Relaxed structures from a DFT study of interstitial H at the antiphase boundary on (110) in GaSb (F-43m)

They can include metastable forms and reference structures, such as a clean host or a free molecule. Learned potentials proposed many of the starting structures, and made any amorphous part.

A guest at one site (Ga64HSb64, charge +1), relaxed in r2SCAN:
129
Lattice="8.6727 -6.1325 0 8.6727 6.1325 0 0 0 34.7231" pbc="T T T"
Ga 6.502 -3.009 1.04
Ga 10.841 -3.009 1.039
Sb 4.336 -1.478 1.04
Sb 8.672 -1.481 1.021
Sb 13.008 -1.478 1.04
Ga 6.506 3.128 1.034
Ga 10.838 3.128 1.034
Sb 8.672 4.659 1.041
Ga 8.672 -6.08 3.205
Sb 6.504 -4.547 3.211
Sb 10.839 -4.547 3.211
Ga 4.338 0.061 3.193
Ga 8.672 0.06 3.166
Ga 13.005 0.061 3.193
Sb 6.504 1.591 3.204
Sb 10.839 1.591 3.204
Sb 8.672 -1.503 5.316
Ga 6.497 3.165 5.336
Ga 10.846 3.165 5.336
Ga 6.477 -3.002 5.365
Ga 10.866 -3.003 5.365
Sb 4.338 -1.447 5.377
Sb 13.005 -1.446 5.377
Sb 8.672 4.677 5.391
Ga 8.672 0.205 7.306
Sb 2.158 1.492 7.475
Sb 15.185 1.492 7.475
Sb 6.426 1.562 7.474
Sb 10.917 1.562 7.474
Ga 4.315 -0.08 7.658
Ga 13.028 -0.08 7.658
Ga 8.671 6.062 7.666
H 8.671 -0.77 8.663
Ga 4.314 -1.458 9.668
Ga 13.028 -1.458 9.667
Ga 8.671 4.664 9.66
Sb 6.425 -3.101 9.852
Sb 10.917 -3.101 9.852
Sb 6.512 3.102 9.851
Sb 10.831 3.102 9.851
Ga 8.671 -1.744 10.02
Sb 4.338 -0.092 11.949
Sb 13.005 -0.092 11.949
Sb 8.671 6.049 11.935
Sb 8.671 -0.036 12.009
Ga 2.173 1.429 11.99
Ga 15.169 1.429 11.99
Ga 6.477 1.464 11.961
Ga 10.866 1.464 11.961
Sb 6.504 -3.129 14.122
Sb 10.839 -3.13 14.122
Ga 4.338 -1.6 14.133
Ga 13.005 -1.6 14.133
Sb 6.504 3.008 14.115
Sb 10.839 3.008 14.115
Ga 8.671 4.541 14.121
Ga 8.671 -1.599 14.16
Sb 4.335 -0.06 16.286
Sb 8.671 -0.058 16.304
Sb 13.008 -0.06 16.286
Ga 2.164 1.466 16.292
Ga 6.502 1.471 16.286
Ga 10.841 1.47 16.286
Ga 15.178 1.466 16.292
Sb 8.671 6.068 16.285
Sb 6.503 -3.127 18.447
Sb 10.84 -3.126 18.447
Sb 6.502 3.007 18.444
Sb 10.841 3.007 18.444
Ga 4.336 -1.596 18.454
Ga 8.672 -1.599 18.465
Ga 13.007 -1.596 18.455
Ga 8.672 4.535 18.454
Sb 4.336 -0.056 20.612
Sb 8.672 -0.055 20.617
Sb 13.008 -0.056 20.612
Ga 2.167 1.473 20.614
Ga 6.503 1.475 20.613
Ga 10.84 1.475 20.613
Ga 15.176 1.473 20.614
Sb 8.672 6.076 20.611
Sb 6.504 -3.139 22.783
Sb 10.84 -3.139 22.783
Ga 4.336 -1.615 22.762
Ga 8.672 -1.615 22.765
Ga 13.008 -1.615 22.762
Sb 6.504 2.994 22.781
Sb 10.84 2.994 22.781
Ga 8.672 4.518 22.761
Sb 8.672 -6.102 24.858
Sb 4.336 0.031 24.858
Sb 8.672 0.031 24.859
Sb 13.008 0.031 24.858
Ga 6.504 -4.554 25.041
Ga 10.84 -4.554 25.041
Ga 6.504 1.579 25.04
Ga 10.84 1.579 25.04
Ga 6.504 -3.117 27.009
Ga 10.84 -3.117 27.009
Ga 6.504 3.016 27.008
Ga 10.84 3.016 27.008
Sb 4.336 -1.569 27.191
Sb 8.672 -1.57 27.19
Sb 13.008 -1.569 27.191
Sb 8.672 4.563 27.191
Ga 8.672 -6.056 29.288
Sb 6.504 -4.533 29.268
Sb 10.84 -4.533 29.268
Ga 4.336 0.077 29.287
Ga 8.672 0.077 29.284
Ga 13.008 0.077 29.287
Sb 6.504 1.601 29.266
Sb 10.84 1.601 29.266
Ga 6.503 -3.013 31.436
Ga 10.841 -3.013 31.436
Sb 4.336 -1.482 31.437
Sb 8.672 -1.484 31.432
Sb 13.008 -1.482 31.437
Ga 6.504 3.121 31.435
Ga 10.841 3.121 31.435
Sb 8.672 4.65 31.438
Ga 8.672 -6.073 33.595
Sb 6.503 -4.546 33.605
Sb 10.841 -4.546 33.605
Ga 4.336 0.057 33.594
Ga 8.672 0.06 33.584
Ga 13.008 0.057 33.594
Sb 6.503 1.588 33.602
Sb 10.841 1.588 33.602

A guest at one site (Ga64HSb64, charge +1), relaxed in r2SCAN:
129
Lattice="8.6727 -6.1325 0 8.6727 6.1325 0 0 0 34.7231" pbc="T T T"
Ga 6.504 -3 1.023
Ga 10.839 -3.006 1.041
Sb 4.335 -1.474 1.041
Sb 8.672 -1.474 1.042
Sb 13.006 -1.476 1.046
Ga 6.504 3.13 1.041
Ga 10.841 3.127 1.041
Sb 8.674 4.657 1.046
Ga 8.673 -6.074 3.206
Sb 6.503 -4.546 3.181
Sb 10.839 -4.542 3.211
Ga 4.337 0.065 3.197
Ga 8.669 0.065 3.197
Ga 13.006 0.058 3.206
Sb 6.503 1.596 3.21
Sb 10.839 1.591 3.21
Ga 6.502 -2.977 5.304
Ga 10.837 -2.97 5.343
Ga 10.839 3.163 5.344
Sb 4.335 -1.45 5.376
Sb 8.668 -1.45 5.376
Sb 13.009 -1.453 5.391
Ga 6.502 3.148 5.358
Sb 8.667 4.679 5.391
Sb 15.174 1.48 7.387
Sb 10.828 -4.601 7.456
Sb 6.501 1.517 7.474
Sb 10.847 1.532 7.456
Ga 4.318 -0.014 7.616
Ga 8.684 -0.014 7.615
Ga 12.986 -0.049 7.657
Ga 8.689 6.083 7.657
Sb 6.5 -2.773 9.486
Ga 13.02 -1.479 9.635
Ga 4.205 -1.391 9.627
Ga 8.794 -1.39 9.628
Ga 8.652 4.654 9.635
Sb 10.859 -3.051 9.827
Sb 6.5 3.092 9.827
Sb 10.813 3.082 9.827
H 6.501 -3.972 10.803
Sb 4.336 -0.066 11.93
Sb 8.666 -0.066 11.93
Sb 12.953 -0.128 11.944
Ga 6.501 1.47 11.944
Sb 8.722 6.005 11.945
Ga 2.172 1.472 11.965
Ga 10.83 1.473 11.965
Ga 15.173 1.214 12.316
Sb 10.833 -3.14 14.13
Ga 4.31 -1.58 14.115
Ga 8.693 -1.58 14.115
Ga 12.997 -1.615 14.148
Sb 6.501 2.999 14.112
Sb 10.842 2.993 14.13
Ga 8.678 4.517 14.148
Sb 6.501 -3.09 14.182
Sb 4.335 -0.062 16.286
Sb 8.67 -0.062 16.285
Sb 13.009 -0.067 16.297
Ga 2.162 1.461 16.303
Ga 6.502 1.47 16.288
Ga 10.843 1.461 16.303
Ga 15.175 1.466 16.331
Sb 8.669 6.065 16.297
Sb 6.503 -3.123 18.474
Sb 10.839 -3.128 18.453
Ga 4.333 -1.596 18.458
Ga 8.674 -1.596 18.458
Ga 13.01 -1.602 18.465
Sb 6.503 3 18.451
Sb 10.84 3.005 18.453
Ga 8.669 4.531 18.465
Sb 4.335 -0.057 20.616
Sb 8.674 -0.057 20.616
Sb 13.009 -0.059 20.621
Ga 2.167 1.472 20.623
Ga 6.504 1.47 20.621
Ga 10.842 1.472 20.623
Ga 15.177 1.469 20.634
Sb 8.673 6.073 20.621
Sb 6.505 -3.139 22.795
Sb 10.841 -3.141 22.79
Ga 4.336 -1.616 22.768
Ga 8.674 -1.616 22.768
Ga 13.009 -1.618 22.771
Sb 6.505 2.991 22.788
Sb 10.842 2.992 22.79
Ga 8.674 4.514 22.771
Sb 8.674 -6.104 24.866
Sb 4.338 0.03 24.864
Sb 8.674 0.03 24.864
Sb 13.011 0.028 24.866
Ga 10.842 -4.556 25.049
Ga 6.506 1.577 25.048
Ga 10.843 1.576 25.049
Ga 6.506 -4.557 25.051
Ga 6.506 -3.118 27.016
Ga 10.842 -3.118 27.016
Ga 6.506 3.014 27.016
Ga 10.843 3.014 27.016
Sb 4.338 -1.571 27.196
Sb 8.674 -1.571 27.196
Sb 13.011 -1.572 27.198
Sb 8.674 4.561 27.198
Ga 8.674 -6.057 29.295
Sb 6.506 -4.534 29.271
Sb 10.842 -4.533 29.273
Ga 4.338 0.076 29.294
Ga 8.674 0.076 29.294
Ga 13.01 0.075 29.295
Sb 6.506 1.599 29.273
Sb 10.843 1.599 29.273
Ga 6.506 -3.012 31.436
Ga 10.841 -3.012 31.441
Sb 4.338 -1.482 31.442
Sb 8.674 -1.482 31.442
Sb 13.01 -1.483 31.444
Ga 6.506 3.12 31.442
Ga 10.843 3.121 31.441
Sb 8.674 4.649 31.444
Ga 8.674 -6.074 33.602
Sb 6.505 -4.546 33.599
Sb 10.841 -4.544 33.607
Ga 4.336 0.061 33.599
Ga 8.673 0.061 33.599
Ga 13.008 0.058 33.602
Sb 6.505 1.589 33.609
Sb 10.842 1.589 33.607

A guest at one site (Ga64HSb64, charge +1), relaxed in r2SCAN:
129
Lattice="8.6727 -6.1325 0 8.6727 6.1325 0 0 0 34.7231" pbc="T T T"
Sb 8.672 -1.725 0.724
Ga 6.412 -3.108 1.042
Ga 10.932 -3.108 1.042
Sb 4.328 -1.477 1.06
Sb 13.017 -1.477 1.06
Ga 6.518 3.123 1.055
Ga 10.827 3.123 1.055
Sb 8.672 4.661 1.062
H 8.673 -0.73 2.187
Ga 8.672 -6.096 3.247
Sb 6.507 -4.557 3.254
Sb 10.837 -4.557 3.254
Ga 4.327 0.027 3.256
Ga 13.017 0.027 3.256
Sb 6.444 1.642 3.267
Sb 10.9 1.642 3.267
Ga 8.672 0.316 3.64
Ga 6.476 -2.997 5.413
Ga 10.868 -2.996 5.413
Ga 6.491 3.175 5.446
Ga 10.852 3.175 5.446
Sb 8.672 4.684 5.438
Sb 8.672 -1.5 5.516
Sb 4.342 -1.436 5.455
Sb 13.002 -1.436 5.455
Sb 2.166 1.511 7.522
Sb 6.504 1.521 7.532
Sb 10.839 1.521 7.532
Sb 15.177 1.511 7.522
Ga 4.34 -0.028 7.724
Ga 13.004 -0.028 7.724
Ga 8.672 6.093 7.708
Ga 8.672 -0.026 7.753
Ga 4.335 -1.468 9.688
Ga 8.671 -1.473 9.711
Ga 13.008 -1.468 9.688
Ga 8.671 4.668 9.685
Sb 6.501 -3.019 9.857
Sb 10.842 -3.019 9.857
Sb 6.505 3.12 9.865
Sb 10.838 3.12 9.865
Sb 4.336 -0.053 11.94
Sb 13.007 -0.053 11.94
Sb 8.672 6.081 11.939
Sb 8.672 -0.05 11.952
Ga 2.168 1.471 11.964
Ga 6.502 1.472 11.968
Ga 10.841 1.472 11.968
Ga 15.176 1.471 11.964
Sb 6.503 -3.103 14.108
Sb 10.841 -3.103 14.108
Ga 4.336 -1.573 14.115
Ga 8.672 -1.576 14.121
Ga 13.008 -1.573 14.115
Sb 6.503 3.031 14.111
Sb 10.84 3.031 14.111
Ga 8.672 4.56 14.113
Sb 4.336 -0.041 16.275
Sb 8.672 -0.041 16.278
Sb 13.008 -0.041 16.275
Ga 2.168 1.487 16.271
Ga 6.504 1.488 16.273
Ga 10.84 1.488 16.273
Ga 15.176 1.487 16.271
Sb 8.672 6.091 16.274
Sb 6.504 -3.111 18.432
Sb 10.841 -3.111 18.432
Ga 4.336 -1.582 18.436
Ga 8.672 -1.582 18.437
Ga 13.008 -1.582 18.436
Sb 6.504 3.023 18.434
Sb 10.841 3.023 18.434
Ga 8.672 4.551 18.436
Sb 4.337 -0.044 20.598
Sb 8.673 -0.044 20.597
Sb 13.009 -0.044 20.598
Ga 2.168 1.484 20.593
Ga 6.505 1.485 20.595
Ga 10.841 1.485 20.595
Ga 15.177 1.484 20.593
Sb 8.673 6.088 20.598
Ga 4.337 -1.609 22.741
Ga 8.673 -1.609 22.738
Ga 13.009 -1.609 22.741
Ga 8.673 4.524 22.742
Sb 6.505 -3.132 22.766
Sb 10.841 -3.132 22.766
Sb 6.505 3.001 22.769
Sb 10.842 3.001 22.769
Sb 8.673 -6.101 24.845
Sb 4.337 0.032 24.843
Sb 8.673 0.035 24.837
Sb 13.009 0.032 24.843
Ga 6.505 -4.554 25.018
Ga 10.842 -4.554 25.018
Ga 6.504 1.58 25.021
Ga 10.843 1.58 25.021
Ga 6.504 -3.122 26.987
Ga 10.843 -3.122 26.987
Ga 6.504 3.011 26.993
Ga 10.843 3.011 26.992
Sb 4.337 -1.573 27.174
Sb 8.673 -1.575 27.161
Sb 13.009 -1.573 27.174
Sb 8.673 4.556 27.174
Sb 6.507 -4.547 29.246
Sb 10.839 -4.547 29.246
Ga 8.673 0.071 29.246
Ga 8.673 -6.073 29.271
Ga 4.338 0.066 29.271
Ga 13.008 0.066 29.271
Sb 6.504 1.593 29.256
Sb 10.842 1.593 29.256
Ga 6.502 -3.037 31.415
Ga 10.844 -3.037 31.415
Sb 4.341 -1.504 31.419
Sb 8.673 -1.504 31.389
Sb 13.005 -1.504 31.419
Ga 6.506 3.105 31.428
Ga 10.84 3.105 31.428
Sb 8.673 4.636 31.43
Ga 8.673 0.097 33.497
Ga 8.673 -6.104 33.596
Ga 4.35 0.013 33.583
Ga 12.996 0.013 33.583
Sb 2.185 1.542 33.576
Sb 15.161 1.543 33.576
Sb 6.49 1.585 33.613
Sb 10.856 1.585 33.613

A guest at one site (Ga64HSb64, charge +1), relaxed in r2SCAN:
129
Lattice="8.6727 -6.1325 0 8.6727 6.1325 0 0 0 34.7231" pbc="T T T"
Ga 6.505 -3.047 1.066
Ga 10.841 -3.047 1.065
Sb 4.337 -1.517 1.067
Sb 8.673 -1.517 1.065
Sb 13.009 -1.517 1.066
Ga 6.505 3.086 1.066
Ga 10.842 3.085 1.066
Sb 8.674 4.615 1.067
Ga 8.673 -6.113 3.234
Sb 6.505 -4.583 3.236
Sb 10.842 -4.585 3.234
Ga 4.338 0.018 3.234
Ga 8.673 0.02 3.231
Ga 13.01 0.019 3.233
Sb 6.505 1.549 3.236
Sb 10.842 1.549 3.237
Ga 6.506 -3.018 5.382
Ga 10.842 -3.016 5.376
Sb 4.339 -1.492 5.422
Sb 8.674 -1.494 5.415
Sb 13.01 -1.492 5.42
Ga 6.505 3.115 5.382
Ga 10.843 3.118 5.381
Sb 8.673 4.639 5.42
Sb 2.169 1.484 7.495
Sb 6.507 1.483 7.504
Sb 10.84 1.489 7.504
Sb 15.181 1.483 7.504
Ga 4.338 -0.062 7.677
Ga 8.677 -0.065 7.667
Ga 13.006 -0.057 7.671
Ga 8.675 6.068 7.673
Ga 4.345 -1.487 9.669
Ga 8.679 -1.48 9.665
Ga 13.005 -1.484 9.661
Ga 8.676 4.65 9.672
Sb 6.513 -3.028 9.822
Sb 10.843 -3.038 9.818
Sb 6.501 3.111 9.817
Sb 10.847 3.105 9.828
Sb 4.347 -0.091 11.929
Sb 8.656 -0.019 11.886
Sb 13.018 -0.05 11.902
Ga 2.186 1.432 11.927
Ga 6.48 1.477 11.941
Sb 8.664 6.081 11.915
Ga 10.845 1.468 11.958
Ga 15.172 1.486 11.963
Sb 10.875 -3.056 13.985
Sb 6.511 -3.091 14.103
Ga 8.688 -1.56 14.068
Ga 13.047 -1.564 14.098
Sb 6.512 3.005 14.106
Sb 10.88 3.044 14.09
Ga 8.684 4.514 14.076
Ga 4.369 -1.521 14.212
Ga 10.014 -4.063 16.26
H 8.709 -3.119 16.256
Sb 8.646 -0.04 16.26
Sb 12.948 -0.027 16.26
Sb 4.112 0.129 16.26
Ga 6.42 1.402 16.264
Ga 10.784 1.502 16.263
Ga 15.148 1.453 16.263
Sb 8.602 6.004 16.26
Ga 4.367 -1.521 18.314
Sb 6.511 -3.089 18.416
Ga 13.044 -1.564 18.425
Sb 6.511 3.008 18.413
Sb 10.879 3.045 18.43
Ga 8.684 4.518 18.448
Sb 10.871 -3.055 18.531
Ga 8.688 -1.557 18.458
Sb 4.345 -0.06 20.578
Sb 8.654 0.008 20.62
Sb 13.016 -0.023 20.603
Ga 2.184 1.466 20.617
Ga 6.478 1.511 20.601
Ga 10.843 1.5 20.585
Ga 15.171 1.518 20.579
Sb 8.664 6.107 20.593
Ga 4.344 -1.599 22.73
Ga 8.676 -1.589 22.733
Ga 13.006 -1.592 22.741
Ga 8.673 4.538 22.729
Sb 6.513 -3.117 22.783
Sb 10.841 -3.12 22.79
Sb 6.499 3.024 22.79
Sb 10.845 3.018 22.778
Sb 8.675 -6.097 24.863
Sb 4.337 0.038 24.859
Sb 8.675 0.036 24.867
Sb 13.007 0.044 24.865
Ga 6.509 -4.551 25.025
Ga 10.842 -4.549 25.033
Ga 6.505 1.581 25.026
Ga 10.838 1.588 25.023
Ga 6.506 -3.127 27.017
Ga 10.841 -3.127 27.024
Ga 6.505 3.006 27.017
Ga 10.842 3.008 27.017
Sb 4.338 -1.579 27.183
Sb 8.674 -1.581 27.189
Sb 13.009 -1.579 27.184
Sb 8.673 4.552 27.186
Ga 8.673 -6.081 29.307
Sb 6.505 -4.557 29.269
Sb 10.842 -4.559 29.272
Ga 4.338 0.05 29.306
Ga 8.673 0.052 29.309
Ga 13.01 0.051 29.307
Sb 6.505 1.575 29.269
Sb 10.842 1.575 29.268
Ga 6.505 -3.046 31.456
Ga 10.841 -3.046 31.457
Sb 4.337 -1.516 31.451
Sb 8.673 -1.516 31.452
Sb 13.009 -1.516 31.451
Ga 6.505 3.087 31.456
Ga 10.842 3.086 31.455
Sb 8.673 4.616 31.451
Ga 8.673 -6.113 33.623
Sb 6.506 -4.583 33.621
Sb 10.841 -4.584 33.621
Ga 4.337 0.019 33.623
Ga 8.673 0.02 33.623
Ga 13.01 0.02 33.623
Sb 6.505 1.549 33.621
Sb 10.841 1.55 33.621

A guest at one site (Ga64HSb64, charge +1), relaxed in r2SCAN:
129
Lattice="8.6727 -6.1325 0 8.6727 6.1325 0 0 0 34.7231" pbc="T T T"
Ga 6.506 -3.006 1.069
Ga 10.842 -3.005 1.068
Sb 4.338 -1.478 1.066
Sb 8.674 -1.477 1.067
Sb 13.01 -1.477 1.067
Ga 6.506 3.127 1.068
Ga 10.842 3.126 1.069
Sb 8.674 4.655 1.067
Ga 8.675 -6.072 3.226
Sb 6.507 -4.543 3.233
Sb 10.843 -4.542 3.231
Ga 4.338 0.061 3.223
Ga 8.674 0.06 3.226
Ga 13.011 0.06 3.227
Sb 6.506 1.59 3.231
Sb 10.842 1.589 3.233
Ga 6.507 -2.979 5.375
Ga 10.842 -2.978 5.373
Sb 4.338 -1.457 5.395
Sb 8.674 -1.455 5.401
Sb 13.011 -1.455 5.403
Ga 6.506 3.155 5.373
Ga 10.841 3.153 5.375
Sb 8.674 4.678 5.401
Sb 2.169 1.514 7.476
Sb 6.507 1.514 7.476
Sb 10.841 1.513 7.481
Sb 15.18 1.513 7.481
Ga 4.338 -0.032 7.64
Ga 8.673 -0.035 7.653
Ga 13.011 -0.032 7.653
Ga 8.675 6.097 7.653
Ga 4.338 -1.472 9.601
Ga 8.672 -1.467 9.623
Ga 13.01 -1.459 9.624
Ga 8.676 4.666 9.623
Sb 6.506 -3.016 9.814
Sb 10.844 -3.009 9.805
Sb 6.504 3.123 9.805
Sb 10.842 3.116 9.814
Sb 4.337 -0.037 11.855
Sb 8.669 -0.04 11.882
Sb 13.01 -0.047 11.894
Ga 2.165 1.489 11.9
Ga 6.509 1.489 11.901
Ga 10.842 1.477 11.912
Ga 15.178 1.477 11.912
Sb 8.679 6.093 11.882
Sb 10.825 -3.063 14.044
Ga 4.337 -1.622 13.971
Sb 6.522 3.069 14.044
Sb 6.521 -3.108 14.08
Ga 8.659 -1.533 14.058
Ga 13.01 -1.549 14.07
Sb 10.825 3.024 14.08
Ga 8.687 4.599 14.058
Sb 4.337 0.2 15.92
Ga 10.75 -4.547 16.234
Ga 10.854 1.486 16.247
Ga 15.164 1.486 16.246
Ga 6.596 1.586 16.234
Sb 13.009 -0.051 16.262
Sb 8.68 -0.046 16.26
Sb 8.665 6.086 16.26
H 4.338 -0.782 17.394
Sb 10.845 -3.1 18.446
Ga 13.009 -1.561 18.445
Sb 6.5 3.032 18.446
Sb 6.564 -3.165 18.456
Ga 8.683 -1.551 18.454
Sb 10.78 2.967 18.456
Ga 8.662 4.581 18.454
Ga 4.336 -1.841 18.83
Sb 8.667 -0.064 20.642
Sb 13.009 -0.054 20.625
Ga 2.143 1.498 20.622
Ga 6.529 1.498 20.622
Sb 8.677 6.069 20.642
Sb 4.336 -0.012 20.702
Ga 10.83 1.463 20.654
Ga 15.187 1.463 20.654
Sb 6.503 -3.141 22.814
Sb 10.842 -3.136 22.803
Ga 4.336 -1.615 22.834
Ga 8.669 -1.618 22.799
Ga 13.009 -1.608 22.784
Sb 6.503 2.997 22.803
Sb 10.841 2.991 22.814
Ga 8.675 4.515 22.799
Sb 8.671 -6.103 24.888
Sb 4.336 0.035 24.911
Sb 8.673 0.03 24.888
Sb 13.008 0.026 24.886
Ga 6.501 -4.557 25.079
Ga 10.836 -4.551 25.071
Ga 6.508 1.582 25.071
Ga 10.843 1.575 25.079
Ga 6.504 -3.12 27.046
Ga 10.839 -3.117 27.042
Ga 6.506 3.015 27.042
Ga 10.84 3.012 27.046
Sb 4.336 -1.575 27.234
Sb 8.671 -1.571 27.221
Sb 13.009 -1.572 27.219
Sb 8.674 4.562 27.221
Ga 8.673 -6.058 29.324
Sb 6.505 -4.536 29.299
Sb 10.84 -4.534 29.296
Ga 4.336 0.076 29.33
Ga 8.672 0.074 29.324
Ga 13.009 0.074 29.322
Sb 6.505 1.599 29.296
Sb 10.84 1.597 29.299
Ga 6.505 -3.014 31.471
Ga 10.841 -3.013 31.469
Sb 4.337 -1.485 31.47
Sb 8.673 -1.485 31.467
Sb 13.009 -1.485 31.467
Ga 6.505 3.119 31.469
Ga 10.841 3.118 31.471
Sb 8.673 4.648 31.467
Ga 8.674 -6.075 33.628
Sb 6.505 -4.546 33.633
Sb 10.842 -4.545 33.631
Ga 4.337 0.059 33.629
Ga 8.673 0.058 33.628
Ga 13.01 0.058 33.628
Sb 6.505 1.587 33.631
Sb 10.842 1.586 33.633

A guest at one site (Ga64HSb64, charge +1), relaxed in r2SCAN:
129
Lattice="8.6727 -6.1325 0 8.6727 6.1325 0 0 0 34.7231" pbc="T T T"
Ga 6.503 -3.031 1.028
Ga 10.846 -3.031 1.028
Sb 4.342 -1.499 1.031
Sb 8.674 -1.499 1
Sb 13.007 -1.499 1.031
Ga 6.508 3.111 1.041
Ga 10.841 3.111 1.042
Sb 8.674 4.642 1.043
Ga 8.675 0.102 3.107
Ga 8.675 -6.1 3.209
Sb 6.489 -4.587 3.188
Ga 4.353 0.014 3.195
Ga 12.997 0.014 3.195
Sb 2.188 1.545 3.188
Sb 6.491 1.589 3.226
Sb 10.859 1.589 3.226
Sb 8.675 -1.718 5.058
Ga 6.404 -3.083 5.365
Ga 10.945 -3.084 5.364
Sb 4.329 -1.449 5.41
Sb 13.019 -1.45 5.41
Ga 6.518 3.152 5.377
Ga 10.831 3.152 5.377
Sb 8.675 4.682 5.406
H 8.675 -0.717 6.508
Sb 2.166 1.492 7.513
Sb 15.183 1.492 7.513
Sb 6.464 1.562 7.525
Sb 10.885 1.562 7.525
Ga 4.338 -0.061 7.698
Ga 13.01 -0.061 7.698
Ga 8.675 6.067 7.686
Ga 8.674 0.196 8.061
Ga 4.343 -1.452 9.693
Ga 13.004 -1.452 9.693
Ga 8.674 4.672 9.683
Ga 8.674 -1.528 9.773
Sb 6.488 -3.035 9.852
Sb 10.86 -3.035 9.852
Sb 6.497 3.134 9.881
Sb 10.851 3.134 9.881
Sb 4.341 -0.049 11.949
Sb 13.008 -0.049 11.949
Sb 8.675 6.078 11.942
Sb 8.674 -0.047 11.982
Ga 2.168 1.469 11.973
Ga 6.503 1.479 11.98
Ga 10.846 1.478 11.98
Ga 15.181 1.47 11.973
Sb 6.504 -3.103 14.116
Sb 10.844 -3.103 14.116
Ga 4.338 -1.57 14.126
Ga 8.674 -1.577 14.15
Ga 13.01 -1.57 14.126
Sb 6.507 3.035 14.122
Sb 10.841 3.035 14.122
Ga 8.674 4.565 14.125
Sb 4.339 -0.039 16.285
Sb 8.674 -0.036 16.298
Sb 13.01 -0.039 16.286
Ga 2.171 1.49 16.283
Ga 6.505 1.491 16.288
Ga 10.843 1.491 16.288
Ga 15.178 1.49 16.284
Sb 8.674 6.095 16.285
Sb 6.506 -3.108 18.443
Sb 10.843 -3.108 18.443
Sb 6.506 3.026 18.445
Sb 10.843 3.026 18.445
Ga 8.674 4.555 18.449
Ga 4.339 -1.578 18.45
Ga 8.674 -1.58 18.457
Ga 13.01 -1.578 18.45
Sb 4.339 -0.041 20.61
Sb 8.675 -0.04 20.613
Sb 13.011 -0.041 20.61
Ga 2.17 1.488 20.607
Ga 6.507 1.489 20.609
Ga 10.843 1.489 20.609
Ga 15.179 1.488 20.607
Sb 8.675 6.091 20.609
Sb 6.506 -3.128 22.779
Sb 10.843 -3.128 22.779
Ga 4.339 -1.604 22.756
Ga 8.675 -1.605 22.757
Ga 13.011 -1.604 22.756
Sb 6.506 3.005 22.78
Sb 10.843 3.005 22.78
Ga 8.675 4.528 22.756
Sb 8.674 -6.096 24.855
Sb 4.338 0.037 24.855
Sb 8.674 0.038 24.854
Sb 13.01 0.037 24.855
Ga 6.506 -4.549 25.033
Ga 10.843 -4.549 25.034
Ga 6.506 1.585 25.035
Ga 10.843 1.585 25.035
Ga 6.507 -3.116 27.002
Ga 10.843 -3.116 27.002
Ga 6.506 3.017 27.005
Ga 10.843 3.017 27.005
Sb 4.339 -1.568 27.185
Sb 8.675 -1.568 27.182
Sb 13.011 -1.568 27.185
Sb 8.675 4.564 27.186
Ga 8.675 -6.06 29.283
Sb 6.507 -4.537 29.26
Sb 10.843 -4.537 29.26
Ga 4.339 0.072 29.282
Ga 8.675 0.075 29.275
Ga 13.011 0.072 29.282
Sb 6.506 1.597 29.263
Sb 10.844 1.597 29.263
Ga 6.506 -3.022 31.428
Ga 10.844 -3.022 31.428
Sb 4.339 -1.49 31.432
Sb 8.675 -1.493 31.418
Sb 13.01 -1.49 31.432
Ga 6.505 3.112 31.434
Ga 10.844 3.112 31.434
Sb 8.675 4.639 31.432
Ga 8.675 -6.093 33.591
Sb 6.509 -4.562 33.594
Sb 10.841 -4.562 33.594
Ga 4.34 0.046 33.59
Ga 13.01 0.046 33.59
Ga 8.675 0.051 33.564
Sb 6.506 1.577 33.603
Sb 10.844 1.578 33.604
